Relaxed structures from a DFT study of these cases:
- tricarbonyl(2,3-dimethylbutadiene)ruthenium adsorbed on a full inhibitor layer of acetylacetone (enol) (bound by Hacac → C5H7O2* + ½ H2; 2.5 per nm²) on bare Ru(0001)
- the reaction Ru(dmbd)(CO)3 → C9H9O3Ru* + H* (by C-H scission; Ru(dmbd)(CO)3 = tricarbonyl(2,3-dimethylbutadiene)ruthenium) at a full inhibitor layer of acetylacetone (enol) (bound by Hacac → C5H7O2* + ½ H2; 2.5 per nm²) on bare Ru(0001)
- the reaction Ru(dmbd)(CO)3 → Ru(dmbd)(CO)2* + CO* (Ru(dmbd)(CO)3 = tricarbonyl(2,3-dimethylbutadiene)ruthenium) at a full inhibitor layer of acetylacetone (enol) (bound by Hacac → C5H7O2* + ½ H2; 2.5 per nm²) on bare Ru(0001)
- tricarbonyl(2,3-dimethylbutadiene)ruthenium adsorbed on a full inhibitor layer of acetylacetone (enol) (bound by Hacac → C5H7O2* + ½ H2; 2.5 per nm²), less one molecule per cell, on bare Ru(0001)
- the reaction Ru(dmbd)(CO)3 → C9H9O3Ru* + H* (by C-H scission; Ru(dmbd)(CO)3 = tricarbonyl(2,3-dimethylbutadiene)ruthenium) at a full inhibitor layer of acetylacetone (enol) (bound by Hacac → C5H7O2* + ½ H2; 2.5 per nm²), less one molecule per cell, on bare Ru(0001)
- the reaction Ru(dmbd)(CO)3 → Ru(dmbd)(CO)3* (between the inhibitors; Ru(dmbd)(CO)3 = tricarbonyl(2,3-dimethylbutadiene)ruthenium) at a full inhibitor layer of acetylacetone (enol) (bound by Hacac → C5H7O2* + ½ H2; 2.5 per nm²), less one molecule per cell, on bare Ru(0001)
- the reaction [C5H7O2]* + Ru(dmbd)(CO)3 → [C5H7O2]Ru(dmbd)(CO)2* + CO (Ru(dmbd)(CO)3 = tricarbonyl(2,3-dimethylbutadiene)ruthenium) at a full inhibitor layer of acetylacetone (enol) (bound by Hacac → C5H7O2* + ½ H2; 2.5 per nm²), less one molecule per cell, on bare Ru(0001)
- the reaction Ru(dmbd)(CO)3 → Ru(dmbd)(CO)2* + CO* (Ru(dmbd)(CO)3 = tricarbonyl(2,3-dimethylbutadiene)ruthenium) at a full inhibitor layer of acetylacetone (enol) (bound by Hacac → C5H7O2* + ½ H2; 2.5 per nm²), less one molecule per cell, on bare Ru(0001)

They can include metastable forms and reference structures, such as a clean host or a free molecule. Learned potentials proposed many of the starting structures, and made any amorphous part.

A slab (C29H38O11Ru101), relaxed in r2SCAN+rVV10 with the first 50 atoms held:
179
Lattice="13.485 0 0 -6.7425 11.6784 0 0 0 30" pbc="T T F"
Ru 0 1.557 6
Ru 2.697 1.557 6
Ru 5.394 1.557 6
Ru 8.091 1.557 6
Ru 10.788 1.557 6
Ru -1.349 3.893 6
Ru 1.348 3.893 6
Ru 4.045 3.893 6
Ru 6.742 3.893 6
Ru 9.439 3.893 6
Ru -2.697 6.229 6
Ru 0 6.229 6
Ru 2.697 6.229 6
Ru 5.394 6.229 6
Ru 8.091 6.229 6
Ru -4.046 8.564 6
Ru -1.349 8.564 6
Ru 1.348 8.564 6
Ru 4.045 8.564 6
Ru 6.742 8.564 6
Ru -5.394 10.9 6
Ru -2.697 10.9 6
Ru 0 10.9 6
Ru 2.697 10.9 6
Ru 5.394 10.9 6
Ru 1.348 0.779 8.126
Ru 4.045 0.779 8.126
Ru 6.742 0.779 8.126
Ru 9.439 0.779 8.126
Ru 12.136 0.779 8.126
Ru 0 3.114 8.126
Ru 2.697 3.114 8.126
Ru 5.394 3.114 8.126
Ru 8.091 3.114 8.126
Ru 10.788 3.114 8.126
Ru -1.349 5.45 8.126
Ru 1.348 5.45 8.126
Ru 4.045 5.45 8.126
Ru 6.742 5.45 8.126
Ru 9.439 5.45 8.126
Ru -2.697 7.786 8.126
Ru 0 7.786 8.126
Ru 2.697 7.786 8.126
Ru 5.394 7.786 8.126
Ru 8.091 7.786 8.126
Ru -4.046 10.121 8.126
Ru -1.349 10.121 8.126
Ru 1.348 10.121 8.126
Ru 4.045 10.121 8.126
Ru 6.742 10.121 8.126
Ru -0.003 1.556 10.245
Ru 2.695 1.555 10.247
Ru 1.351 3.884 10.223
Ru 4.049 3.9 10.242
Ru 6.74 3.898 10.25
Ru 9.447 3.881 10.248
Ru -2.686 6.239 10.249
Ru 5.399 6.226 10.243
Ru 8.086 6.211 10.232
Ru -4.038 8.584 10.241
Ru -1.34 8.552 10.214
Ru 4.036 8.573 10.246
Ru 6.74 8.576 10.21
Ru 5.381 10.907 10.21
Ru 5.404 1.535 10.254
Ru 8.089 1.552 10.252
Ru 10.793 1.568 10.255
Ru -1.342 3.91 10.273
Ru -0.014 6.234 10.251
Ru 2.711 6.231 10.255
Ru 1.355 8.571 10.275
Ru -5.394 10.909 10.261
Ru -2.691 10.882 10.283
Ru -0.011 10.883 10.259
Ru 2.688 10.911 10.251
Ru 12.171 0.747 12.262
Ru 1.317 0.82 12.341
Ru 4.032 0.801 12.28
Ru 6.739 0.772 12.312
Ru 9.505 0.771 12.337
Ru 0.014 3.101 12.268
Ru 2.749 3.073 12.301
Ru 5.404 3.126 12.262
Ru 8.078 3.127 12.287
Ru 1.376 5.404 12.259
Ru 4.062 5.448 12.317
Ru 9.428 5.432 12.267
Ru -2.752 7.787 12.343
Ru 0.052 7.811 12.345
Ru 5.433 7.82 12.278
Ru 8.049 7.78 12.251
Ru 1.353 10.117 12.343
Ru 4.078 10.13 12.262
Ru 6.742 10.155 12.317
Ru 10.843 3.107 12.355
Ru -1.331 5.475 12.418
Ru 6.772 5.464 12.353
Ru 2.752 7.778 12.353
Ru -4.105 10.091 12.357
Ru -1.372 10.057 12.513
C 0.131 6.411 13.848
C -2.909 6.505 13.959
C 3.582 2.129 14.14
H 11.279 3.577 14.144
H 5.734 8.073 14.146
C 6.871 8.227 14.053
H 3.949 1.05 14.158
C -1.813 10.533 14.249
O 0.981 5.639 14.344
C 7.193 9.657 14.321
C 8.161 0.055 14.443
O 7.041 0.782 14.444
C 9.488 2.167 14.385
O 8.291 2.855 14.438
O 9.776 5.662 14.373
C 9.427 0.747 14.5
O 1.401 1.255 14.456
H 7.571 2.071 14.543
H 2.837 4.936 14.469
C 3.825 5.395 14.463
C 7.026 5.756 14.494
O -4.856 9.841 14.487
C 1.395 10.308 14.492
O 3.037 7.645 14.56
H 4.354 2.699 14.666
Ru -1.379 7.451 14.681
H 5.992 5.646 14.793
C 7.47 7.127 14.841
H 2.35 9.898 14.78
H 10.281 0.226 14.919
C 2.323 2.078 14.859
C 10.665 2.921 14.87
H 0.532 9.834 14.937
H 4.511 4.738 14.995
H 7.64 5.01 14.989
H -4.543 9.04 14.968
C 3.727 6.692 15.092
H 11.399 2.256 15.317
H 5.38 10.176 15.333
O -2.117 10.954 15.293
H 0.241 1.591 15.509
C 6.457 10.298 15.464
H 6.685 11.356 15.532
H 10.332 3.683 15.576
O 8.285 7.413 15.729
H 3.147 8.747 15.748
H -0.794 4.963 15.834
C 2.12 2.823 16.061
C -1.311 5.87 16.131
C 4.386 6.917 16.348
O -0.072 2.019 16.362
H 2.931 3.429 16.439
C -2.525 8.22 16.43
H -2.987 9.198 16.394
H 6.754 9.818 16.407
H -2.32 5.717 16.498
H 1.34 5.83 16.625
O 3.499 9.069 16.631
C -0.501 6.927 16.665
H -3.204 7.413 16.665
C 0.962 2.743 16.781
H 4.995 6.123 16.755
H 1.551 7.575 16.779
C -1.16 8.176 16.823
C 0.926 6.733 17.065
C 4.26 8.072 17.065
H 0.613 9.397 17.144
H -0.916 10.295 17.086
C -0.447 9.364 17.392
H -0.137 4.052 18.04
C 0.738 3.4 18.092
H 0.978 6.643 18.157
H 5.446 9.272 18.341
H 1.604 3.982 18.397
C 4.905 8.324 18.376
H -0.52 9.299 18.485
H 5.591 7.524 18.64
H 0.527 2.637 18.846
H 4.139 8.421 19.15

A slab (C20H28O8Ru100), relaxed in r2SCAN+rVV10 with the first 50 atoms held:
156
Lattice="13.485 0 0 -6.7425 11.6784 0 0 0 27.5" pbc="T T F"
Ru 0 1.557 6
Ru 2.697 1.557 6
Ru 5.394 1.557 6
Ru 8.091 1.557 6
Ru 10.788 1.557 6
Ru -1.349 3.893 6
Ru 1.348 3.893 6
Ru 4.045 3.893 6
Ru 6.742 3.893 6
Ru 9.439 3.893 6
Ru -2.697 6.229 6
Ru 0 6.229 6
Ru 2.697 6.229 6
Ru 5.394 6.229 6
Ru 8.091 6.229 6
Ru -4.046 8.564 6
Ru -1.349 8.564 6
Ru 1.348 8.564 6
Ru 4.045 8.564 6
Ru 6.742 8.564 6
Ru -5.394 10.9 6
Ru -2.697 10.9 6
Ru 0 10.9 6
Ru 2.697 10.9 6
Ru 5.394 10.9 6
Ru 1.348 0.779 8.126
Ru 4.045 0.779 8.126
Ru 6.742 0.779 8.126
Ru 9.439 0.779 8.126
Ru 12.136 0.779 8.126
Ru 0 3.114 8.126
Ru 2.697 3.114 8.126
Ru 5.394 3.114 8.126
Ru 8.091 3.114 8.126
Ru 10.788 3.114 8.126
Ru -1.349 5.45 8.126
Ru 1.348 5.45 8.126
Ru 4.045 5.45 8.126
Ru 6.742 5.45 8.126
Ru 9.439 5.45 8.126
Ru -2.697 7.786 8.126
Ru 0 7.786 8.126
Ru 2.697 7.786 8.126
Ru 5.394 7.786 8.126
Ru 8.091 7.786 8.126
Ru -4.046 10.121 8.126
Ru -1.349 10.121 8.126
Ru 1.348 10.121 8.126
Ru 4.045 10.121 8.126
Ru 6.742 10.121 8.126
Ru 2.681 1.549 10.246
Ru 5.394 1.554 10.242
Ru 1.349 3.897 10.239
Ru 4.042 3.901 10.248
Ru -2.693 6.224 10.245
Ru 5.394 6.231 10.249
Ru 8.095 6.213 10.229
Ru -4.034 8.565 10.233
Ru 6.737 8.572 10.246
Ru 0.013 10.9 10.242
Ru 2.703 10.904 10.236
Ru 5.38 10.902 10.22
Ru -0.002 1.548 10.253
Ru 8.103 1.55 10.261
Ru 10.784 1.553 10.253
Ru -1.34 3.892 10.262
Ru 6.747 3.896 10.268
Ru 9.449 3.893 10.271
Ru 0.001 6.22 10.266
Ru 2.703 6.23 10.252
Ru -1.351 8.555 10.267
Ru 1.352 8.571 10.26
Ru 4.039 8.575 10.263
Ru -5.402 10.903 10.264
Ru -2.698 10.885 10.257
Ru 12.145 0.745 12.281
Ru 1.31 0.815 12.347
Ru 4.042 0.784 12.275
Ru 6.701 0.777 12.277
Ru -0.009 3.138 12.286
Ru 2.735 3.071 12.312
Ru 5.381 3.131 12.268
Ru 8.1 3.108 12.316
Ru 10.848 3.112 12.295
Ru -1.326 5.442 12.311
Ru 1.324 5.446 12.289
Ru 6.766 5.429 12.336
Ru 9.486 5.449 12.294
Ru 4.029 5.467 12.329
Ru -0.023 7.748 12.285
Ru -2.649 7.769 12.287
Ru 2.699 7.784 12.339
Ru 5.393 7.823 12.301
Ru 8.071 7.756 12.27
Ru -4.052 10.088 12.324
Ru -1.364 10.107 12.286
Ru 1.296 10.097 12.333
Ru 4.081 10.141 12.288
Ru 6.753 10.127 12.387
Ru 9.489 0.812 12.475
C 3.693 2.014 14.132
H 4.013 0.901 14.157
C 6.965 8.22 14.221
O 9.071 7.092 14.317
O 6.715 0.698 14.381
O 1.462 1.26 14.436
H 2.498 5.148 14.389
C 3.548 5.506 14.444
C 7.751 7.002 14.365
C 7.401 9.625 14.379
C 0.684 10.109 14.442
C 0.981 11.507 14.445
C 9.334 1.758 14.473
O 8.241 2.66 14.491
C 7.113 5.701 14.466
O 2.89 7.776 14.477
H 5.902 8.07 14.482
O -4.633 9.759 14.461
C 9.064 0.36 14.579
H 7.434 2.043 14.562
H 4.485 2.571 14.645
H -4.273 8.851 14.607
H 10.894 3.264 14.678
H -0.366 9.893 14.662
C 2.411 2.08 14.798
H 7.778 4.943 14.874
H 6.138 5.716 14.943
H 1.362 9.433 14.946
H 4.135 4.786 15.013
C 3.539 6.811 15.047
H 3.079 11.402 15.02
H 11.333 1.621 15.18
C 10.522 2.344 15.158
H 0.203 1.885 15.309
H 3.169 8.97 15.465
H 5.686 10.327 15.462
C 6.774 10.367 15.531
H -6.391 11.404 15.53
C 2.188 2.95 15.909
O -0.119 2.491 16.033
H 10.256 2.619 16.186
H 3.018 3.519 16.298
C 4.196 7.078 16.29
O 3.542 9.338 16.326
C 0.955 3.146 16.458
H 7.089 9.909 16.479
H 4.713 6.27 16.788
C 4.167 8.31 16.886
H -0.017 4.886 17.149
C 0.669 4.126 17.534
H 1.578 4.61 17.881
H 5.401 9.521 18.108
C 4.787 8.623 18.196
H 0.169 3.635 18.372
H 5.396 7.796 18.556
H 4.005 8.84 18.928

A slab (C20H28O8Ru100), relaxed in r2SCAN+rVV10 with the first 50 atoms held:
156
Lattice="13.485 0 0 -6.7425 11.6784 0 0 0 27.5" pbc="T T F"
Ru 0 1.557 6
Ru 2.697 1.557 6
Ru 5.394 1.557 6
Ru 8.091 1.557 6
Ru 10.788 1.557 6
Ru -1.349 3.893 6
Ru 1.348 3.893 6
Ru 4.045 3.893 6
Ru 6.742 3.893 6
Ru 9.439 3.893 6
Ru -2.697 6.229 6
Ru 0 6.229 6
Ru 2.697 6.229 6
Ru 5.394 6.229 6
Ru 8.091 6.229 6
Ru -4.046 8.564 6
Ru -1.349 8.564 6
Ru 1.348 8.564 6
Ru 4.045 8.564 6
Ru 6.742 8.564 6
Ru -5.394 10.9 6
Ru -2.697 10.9 6
Ru 0 10.9 6
Ru 2.697 10.9 6
Ru 5.394 10.9 6
Ru 1.348 0.779 8.126
Ru 4.045 0.779 8.126
Ru 6.742 0.779 8.126
Ru 9.439 0.779 8.126
Ru 12.136 0.779 8.126
Ru 0 3.114 8.126
Ru 2.697 3.114 8.126
Ru 5.394 3.114 8.126
Ru 8.091 3.114 8.126
Ru 10.788 3.114 8.126
Ru -1.349 5.45 8.126
Ru 1.348 5.45 8.126
Ru 4.045 5.45 8.126
Ru 6.742 5.45 8.126
Ru 9.439 5.45 8.126
Ru -2.697 7.786 8.126
Ru 0 7.786 8.126
Ru 2.697 7.786 8.126
Ru 5.394 7.786 8.126
Ru 8.091 7.786 8.126
Ru -4.046 10.121 8.126
Ru -1.349 10.121 8.126
Ru 1.348 10.121 8.126
Ru 4.045 10.121 8.126
Ru 6.742 10.121 8.126
Ru 0 1.553 10.249
Ru 2.682 1.556 10.238
Ru 5.399 1.561 10.238
Ru 1.358 3.895 10.246
Ru 2.709 6.219 10.247
Ru 5.397 6.226 10.239
Ru -1.348 8.566 10.25
Ru 1.351 8.573 10.246
Ru -2.699 10.889 10.243
Ru 0.013 10.911 10.238
Ru 2.715 10.904 10.226
Ru 10.784 1.549 10.255
Ru 8.102 1.552 10.259
Ru -1.341 3.892 10.253
Ru 4.033 3.899 10.252
Ru 6.75 3.897 10.256
Ru 9.441 3.897 10.257
Ru -2.706 6.227 10.25
Ru 0.012 6.216 10.259
Ru 8.094 6.24 10.262
Ru -4.051 8.554 10.256
Ru 4.044 8.559 10.27
Ru 6.744 8.564 10.278
Ru -5.4 10.901 10.259
Ru 5.381 10.901 10.253
Ru 5.413 3.123 12.249
Ru 1.311 0.781 12.323
Ru 4.037 0.791 12.274
Ru 6.701 0.782 12.284
Ru 12.139 0.771 12.283
Ru 2.729 3.045 12.335
Ru -0.009 3.104 12.274
Ru 8.091 3.114 12.319
Ru 10.844 3.102 12.279
Ru -1.327 5.43 12.272
Ru 6.75 5.43 12.279
Ru -2.649 7.778 12.297
Ru -0.006 7.779 12.253
Ru 2.675 7.814 12.299
Ru 5.376 7.776 12.321
Ru -4.023 10.119 12.29
Ru -1.345 10.131 12.259
Ru 1.304 10.104 12.316
Ru 4.063 10.133 12.288
Ru 6.684 10.139 12.307
Ru 9.48 5.426 12.353
Ru 1.31 5.46 12.364
Ru 8.073 7.815 12.412
Ru 9.487 0.807 12.474
Ru 4.097 5.391 12.452
H 3.998 0.857 14.14
C 3.56 1.934 14.177
O 6.732 0.665 14.392
O 1.43 0.938 14.446
C 4.835 5.886 14.438
O 2.582 7.612 14.403
O -2.755 7.735 14.415
C 0.745 10.079 14.441
H 6.654 10.584 14.401
C 1.005 11.482 14.441
C 9.355 1.74 14.46
O 8.255 2.642 14.501
C 3.491 5.421 14.534
C 9.789 5.55 14.52
C 1.013 5.8 14.539
C 2.341 6.299 14.452
C -3.847 6.969 14.465
O 5.062 7.29 14.51
C 8.222 9.034 14.45
H -3.351 9.109 14.54
O -4.102 9.81 14.459
C 9.087 0.341 14.571
H 7.455 2.018 14.568
H 10.994 3.173 14.606
H 6.897 5.159 14.567
C 8.352 7.625 14.571
H 4.118 7.667 14.581
H 4.302 2.514 14.729
H -0.289 9.82 14.687
H -2.701 5.25 14.84
H 0.252 6.532 14.807
C 2.305 1.8 14.877
H 3.314 4.433 14.932
H 1.481 9.42 14.892
H 0.882 4.819 14.986
H 8.991 4.98 14.988
H 7.527 7.086 15.013
C 7.053 9.757 15.032
H 3.103 11.376 15.003
C 10.553 2.319 15.141
C 5.937 5.119 15.108
H 11.331 1.567 15.239
H 5.677 4.064 15.188
H 6.243 9.066 15.247
H 0.284 1.089 15.512
H 7.38 10.263 15.947
C 2.017 2.515 16.081
H 10.268 2.681 16.138
H 6.114 5.522 16.114
O -0.083 1.485 16.363
H 2.76 3.185 16.49
C 0.848 2.341 16.768
H -0.426 3.633 17.857
C 0.497 3.068 18.013
H 1.287 3.752 18.312
H 0.303 2.358 18.821

A slab (C29H38O11Ru101), relaxed in r2SCAN+rVV10 with the first 50 atoms held:
179
Lattice="13.485 0 0 -6.7425 11.6784 0 0 0 30" pbc="T T F"
Ru 0 1.557 6
Ru 2.697 1.557 6
Ru 5.394 1.557 6
Ru 8.091 1.557 6
Ru 10.788 1.557 6
Ru -1.349 3.893 6
Ru 1.348 3.893 6
Ru 4.045 3.893 6
Ru 6.742 3.893 6
Ru 9.439 3.893 6
Ru -2.697 6.229 6
Ru 0 6.229 6
Ru 2.697 6.229 6
Ru 5.394 6.229 6
Ru 8.091 6.229 6
Ru -4.046 8.564 6
Ru -1.349 8.564 6
Ru 1.348 8.564 6
Ru 4.045 8.564 6
Ru 6.742 8.564 6
Ru -5.394 10.9 6
Ru -2.697 10.9 6
Ru 0 10.9 6
Ru 2.697 10.9 6
Ru 5.394 10.9 6
Ru 1.348 0.779 8.126
Ru 4.045 0.779 8.126
Ru 6.742 0.779 8.126
Ru 9.439 0.779 8.126
Ru 12.136 0.779 8.126
Ru 0 3.114 8.126
Ru 2.697 3.114 8.126
Ru 5.394 3.114 8.126
Ru 8.091 3.114 8.126
Ru 10.788 3.114 8.126
Ru -1.349 5.45 8.126
Ru 1.348 5.45 8.126
Ru 4.045 5.45 8.126
Ru 6.742 5.45 8.126
Ru 9.439 5.45 8.126
Ru -2.697 7.786 8.126
Ru 0 7.786 8.126
Ru 2.697 7.786 8.126
Ru 5.394 7.786 8.126
Ru 8.091 7.786 8.126
Ru -4.046 10.121 8.126
Ru -1.349 10.121 8.126
Ru 1.348 10.121 8.126
Ru 4.045 10.121 8.126
Ru 6.742 10.121 8.126
Ru 0 1.558 10.25
Ru 2.684 1.559 10.24
Ru 5.395 1.564 10.236
Ru 1.356 3.896 10.243
Ru -2.707 6.226 10.248
Ru 2.708 6.221 10.245
Ru 5.399 6.227 10.242
Ru -1.349 8.566 10.248
Ru 1.352 8.572 10.242
Ru -2.703 10.889 10.248
Ru 0.01 10.912 10.232
Ru 2.711 10.906 10.22
Ru 8.102 1.555 10.262
Ru 10.779 1.554 10.253
Ru -1.343 3.89 10.254
Ru 4.032 3.902 10.252
Ru 6.75 3.898 10.259
Ru 9.44 3.9 10.255
Ru 0.012 6.216 10.258
Ru 8.092 6.241 10.266
Ru -4.052 8.555 10.259
Ru 4.042 8.558 10.263
Ru 6.749 8.565 10.27
Ru -5.399 10.901 10.258
Ru 5.383 10.899 10.255
Ru 5.406 3.128 12.248
Ru -0.001 7.776 12.248
Ru 1.318 0.785 12.322
Ru 4.031 0.796 12.271
Ru 6.691 0.793 12.276
Ru 12.138 0.784 12.306
Ru -0.012 3.104 12.275
Ru 2.731 3.051 12.332
Ru 8.095 3.118 12.321
Ru 10.842 3.1 12.279
Ru -1.327 5.427 12.271
Ru 6.751 5.433 12.287
Ru 9.484 5.424 12.349
Ru -2.645 7.773 12.286
Ru 2.677 7.817 12.293
Ru 5.386 7.776 12.316
Ru -4.029 10.118 12.301
Ru -1.336 10.135 12.265
Ru 1.297 10.109 12.294
Ru 4.057 10.127 12.307
Ru 6.7 10.13 12.3
Ru 4.089 5.399 12.442
Ru 1.311 5.459 12.36
Ru 8.078 7.829 12.418
Ru 9.458 0.816 12.457
H 5.296 10.967 13.404
H 3.98 0.883 14.145
C 3.556 1.963 14.172
O 6.67 0.701 14.381
O 1.414 0.993 14.442
C 4.837 5.914 14.44
C 2.342 6.325 14.446
O 2.569 7.636 14.388
O -2.683 7.695 14.393
C 0.598 10.094 14.365
C 0.916 11.491 14.414
C 9.32 1.703 14.481
O 8.251 2.641 14.503
H 6.898 5.173 14.537
C 3.496 5.452 14.53
C 9.839 5.516 14.51
C 1.019 5.81 14.532
C -3.779 6.935 14.452
O 5.08 7.313 14.491
C -5.177 9.009 14.536
H -3.267 9.09 14.535
O -4.021 9.783 14.477
C 9.01 0.313 14.552
H 7.432 2.049 14.577
C 8.427 7.6 14.572
H 4.159 7.71 14.61
H -0.458 9.889 14.593
H 4.304 2.535 14.724
H 10.993 3.081 14.697
H -2.65 5.199 14.816
H 0.253 6.535 14.803
H 1.278 9.384 14.828
H 6.98 10.675 14.848
C 2.3 1.837 14.885
H 3.323 4.472 14.947
H 0.903 4.834 14.995
H 9.04 4.96 14.992
H 7.612 7.062 15.031
H 3.01 11.321 14.97
C 5.943 5.142 15.093
C 10.524 2.223 15.196
H 5.676 4.089 15.184
H 11.275 1.44 15.272
H 6.325 9.072 15.299
C 7.211 9.699 15.271
H 0.246 1.176 15.524
H 4.585 9.816 16.023
C 2.036 2.549 16.09
H 6.142 5.55 16.091
H 10.238 2.544 16.205
H 2.846 9.278 16.181
H 7.563 9.864 16.297
O -0.098 1.587 16.372
H 2.793 3.199 16.504
C 3.749 9.601 16.681
C 0.86 2.406 16.782
H 0.851 10.322 17.069
O 3.059 5.764 17.634
O 7.27 7.382 17.626
H -0.372 3.715 17.892
C 3.572 6.758 17.929
C 6.22 7.813 17.85
H 1.295 8.845 17.92
C 3.658 10.337 17.904
H 5.773 10.789 17.913
C 0.542 3.132 18.034
C 1.139 9.919 18.044
H 1.351 3.796 18.326
Ru 4.501 8.356 18.366
C 4.92 10.551 18.538
C 2.372 10.608 18.563
H 0.303 10.07 18.726
H 0.339 2.416 18.834
H 4.948 10.971 19.535
C 2.278 11.521 19.545
H 9.878 0.408 19.885
H 8.071 0.047 20.022
C 4.693 7.969 20.227
O 4.837 7.743 21.344

A slab (C29H38O11Ru101), relaxed in r2SCAN+rVV10 with the first 50 atoms held:
179
Lattice="13.485 0 0 -6.7425 11.6784 0 0 0 30" pbc="T T F"
Ru 0 1.557 6
Ru 2.697 1.557 6
Ru 5.394 1.557 6
Ru 8.091 1.557 6
Ru 10.788 1.557 6
Ru -1.349 3.893 6
Ru 1.348 3.893 6
Ru 4.045 3.893 6
Ru 6.742 3.893 6
Ru 9.439 3.893 6
Ru -2.697 6.229 6
Ru 0 6.229 6
Ru 2.697 6.229 6
Ru 5.394 6.229 6
Ru 8.091 6.229 6
Ru -4.046 8.564 6
Ru -1.349 8.564 6
Ru 1.348 8.564 6
Ru 4.045 8.564 6
Ru 6.742 8.564 6
Ru -5.394 10.9 6
Ru -2.697 10.9 6
Ru 0 10.9 6
Ru 2.697 10.9 6
Ru 5.394 10.9 6
Ru 1.348 0.779 8.126
Ru 4.045 0.779 8.126
Ru 6.742 0.779 8.126
Ru 9.439 0.779 8.126
Ru 12.136 0.779 8.126
Ru 0 3.114 8.126
Ru 2.697 3.114 8.126
Ru 5.394 3.114 8.126
Ru 8.091 3.114 8.126
Ru 10.788 3.114 8.126
Ru -1.349 5.45 8.126
Ru 1.348 5.45 8.126
Ru 4.045 5.45 8.126
Ru 6.742 5.45 8.126
Ru 9.439 5.45 8.126
Ru -2.697 7.786 8.126
Ru 0 7.786 8.126
Ru 2.697 7.786 8.126
Ru 5.394 7.786 8.126
Ru 8.091 7.786 8.126
Ru -4.046 10.121 8.126
Ru -1.349 10.121 8.126
Ru 1.348 10.121 8.126
Ru 4.045 10.121 8.126
Ru 6.742 10.121 8.126
Ru -0.001 1.558 10.248
Ru 2.684 1.559 10.239
Ru 5.395 1.563 10.236
Ru 1.356 3.896 10.245
Ru -2.707 6.226 10.248
Ru 2.708 6.22 10.247
Ru 5.398 6.226 10.242
Ru -1.348 8.566 10.248
Ru 1.352 8.573 10.243
Ru -2.702 10.889 10.247
Ru 0.011 10.91 10.234
Ru 2.709 10.906 10.223
Ru 8.1 1.555 10.26
Ru 10.781 1.554 10.251
Ru -1.342 3.89 10.253
Ru 4.032 3.901 10.253
Ru 6.749 3.899 10.258
Ru 9.441 3.9 10.255
Ru 0.013 6.216 10.259
Ru 8.093 6.24 10.264
Ru -4.052 8.554 10.259
Ru 4.042 8.558 10.263
Ru 6.749 8.564 10.27
Ru -5.399 10.9 10.257
Ru 5.385 10.899 10.254
Ru 5.406 3.126 12.248
Ru 1.317 0.785 12.319
Ru 4.031 0.795 12.272
Ru 6.692 0.789 12.278
Ru 12.139 0.782 12.304
Ru 2.731 3.049 12.333
Ru -0.011 3.104 12.274
Ru 8.089 3.119 12.317
Ru 10.843 3.1 12.28
Ru -1.326 5.428 12.271
Ru 6.752 5.433 12.286
Ru 9.485 5.423 12.349
Ru -2.644 7.774 12.286
Ru -0.001 7.778 12.251
Ru 2.68 7.817 12.292
Ru 5.389 7.774 12.314
Ru -4.029 10.117 12.301
Ru -1.341 10.134 12.261
Ru 1.298 10.108 12.304
Ru 4.058 10.127 12.306
Ru 6.7 10.128 12.301
Ru 9.455 0.818 12.441
Ru 4.091 5.395 12.45
Ru 1.313 5.461 12.364
Ru 8.078 7.828 12.42
H 5.304 10.967 13.405
H 3.978 0.866 14.144
C 3.552 1.947 14.178
O 6.678 0.693 14.384
O 1.403 0.992 14.435
C 4.849 5.902 14.44
O 2.594 7.631 14.392
O -2.681 7.694 14.394
C 0.668 10.099 14.405
C 0.94 11.502 14.425
C 9.026 0.347 14.543
C 9.313 1.737 14.465
O 8.231 2.655 14.495
H 6.91 5.161 14.531
C 3.506 5.44 14.543
C 9.85 5.513 14.508
C 1.028 5.818 14.54
C 2.356 6.318 14.452
C -3.773 6.931 14.451
O 5.083 7.304 14.494
C -5.181 8.999 14.529
H -3.271 9.093 14.536
O -4.028 9.78 14.475
H 7.42 2.048 14.57
H 10.988 3.128 14.618
C 8.43 7.591 14.571
H 4.147 7.688 14.572
H 4.303 2.513 14.733
H -0.37 9.851 14.654
H -2.637 5.202 14.813
H 0.268 6.55 14.808
C 2.299 1.815 14.893
H 1.392 9.436 14.867
H 7.008 10.674 14.886
H 3.329 4.456 14.952
H 0.9 4.839 14.995
H 9.054 4.952 14.989
H 7.615 7.05 15.029
H 3.039 11.368 14.953
C 10.522 2.284 15.148
C 5.959 5.136 15.094
H 11.275 1.507 15.242
H 5.693 4.083 15.191
H 6.303 9.076 15.26
C 7.207 9.675 15.27
H 0.228 1.196 15.49
C 2.043 2.5 16.115
H 10.247 2.642 16.148
H 6.159 5.551 16.089
H 4.037 9.406 16.086
H 4.973 10.974 16.166
O -0.122 1.603 16.339
H 7.538 9.791 16.31
H 2.823 3.105 16.556
H 2.19 8.424 16.633
C 4.306 10.28 16.669
C 0.859 2.369 16.793
C 1.875 8.724 17.635
C 3.365 10.82 17.601
H 0.827 8.446 17.754
H 11.286 0.932 17.918
C 2.055 10.199 17.865
H -0.358 3.644 17.963
C 0.55 3.046 18.074
O 6.031 7.183 18.159
H 2.472 8.146 18.344
C 1.027 10.968 18.255
C 10.619 0.217 18.386
H 7.881 0.358 18.39
H 1.368 3.685 18.397
C 5.658 8.241 18.432
H 0.047 10.543 18.432
C 6.762 10.881 18.609
O -5.674 11.362 18.608
Ru 5.09 10.032 18.722
H 0.351 2.295 18.843
H 10.026 0.587 19.212
C 4.969 9.982 20.63
O 4.915 9.971 21.777
